Relaxed structures: BaMoF6

In BaMoF6, one Mo atom in 4 was replaced by V or Cr. All runs used one cell of 32 atoms, in which the atoms and the lattice relaxed.

BaMoF6 (R-3), spin-polarized, relaxed in r2SCAN+rVV10:
{"group": "R-3", "cell": {"a": 6.446, "c": 15.5}, "sites": [["Ba", "3a", 0, 0, 0], ["F", "18f", 0.0445, 0.536, 0.238], ["Mo", "3b", 0, 0, 0.5]]}

V substituting for Mo in BaMoF6 (R-3), 1 in 4, spin-polarized, relaxed in r2SCAN:
{"group": "R-3", "cell": {"a": 12.685, "c": 15.389}, "sites": [["Ba", "3a", 0, 0, 0], ["Ba", "9e", 0, 0.5, 0], ["F", "18f", 0.0085, 0.2297, 0.7728], ["F", "18f", 0.0386, 0.7506, 0.7486], ["F", "18f", 0.0596, 0.8661, 0.9048], ["F", "18f", 0.0677, 0.1391, 0.4322], ["Mo", "9d", 0, 0.5, 0.5], ["V", "3b", 0, 0, 0.5]]}

V substituting for Mo in BaMoF6 (R-3), 1 in 4, spin-polarized, relaxed in PBEsol:
{"group": "R-3", "cell": {"a": 12.697, "c": 15.56}, "sites": [["Ba", "3a", 0, 0, 0], ["Ba", "9e", 0, 0.5, 0], ["F", "18f", 0.0218, 0.7671, 0.7617], ["F", "18f", 0.023, 0.2677, 0.7605], ["F", "18f", 0.0673, 0.9289, 0.4308], ["F", "18f", 0.0873, 0.1888, 0.9056], ["Mo", "9d", 0, 0.5, 0.5], ["V", "3b", 0, 0, 0.5]]}

Cr substituting for Mo in BaMoF6 (R-3), 1 in 4, spin-polarized, relaxed in r2SCAN:
{"group": "R-3", "cell": {"a": 12.424, "c": 15.504}, "sites": [["Ba", "3a", 0, 0, 0], ["Ba", "9e", 0, 0.5, 0], ["Cr", "3b", 0, 0, 0.5], ["F", "18f", 0.0128, 0.7904, 0.7773], ["F", "18f", 0.0321, 0.4125, 0.4109], ["F", "18f", 0.0436, 0.1906, 0.9025], ["F", "18f", 0.0714, 0.9274, 0.4294], ["Mo", "9d", 0, 0.5, 0.5]]}

Cr substituting for Mo in BaMoF6 (R-3), 1 in 4, spin-polarized, relaxed in PBEsol:
{"group": "R-3", "cell": {"a": 12.442, "c": 15.402}, "sites": [["Ba", "3a", 0, 0, 0], ["Ba", "9e", 0, 0.5, 0], ["Cr", "3b", 0, 0, 0.5], ["F", "18f", 0.0113, 0.7828, 0.776], ["F", "18f", 0.039, 0.4146, 0.4124], ["F", "18f", 0.0511, 0.19, 0.9035], ["F", "18f", 0.0713, 0.9285, 0.4294], ["Mo", "9d", 0, 0.5, 0.5]]}
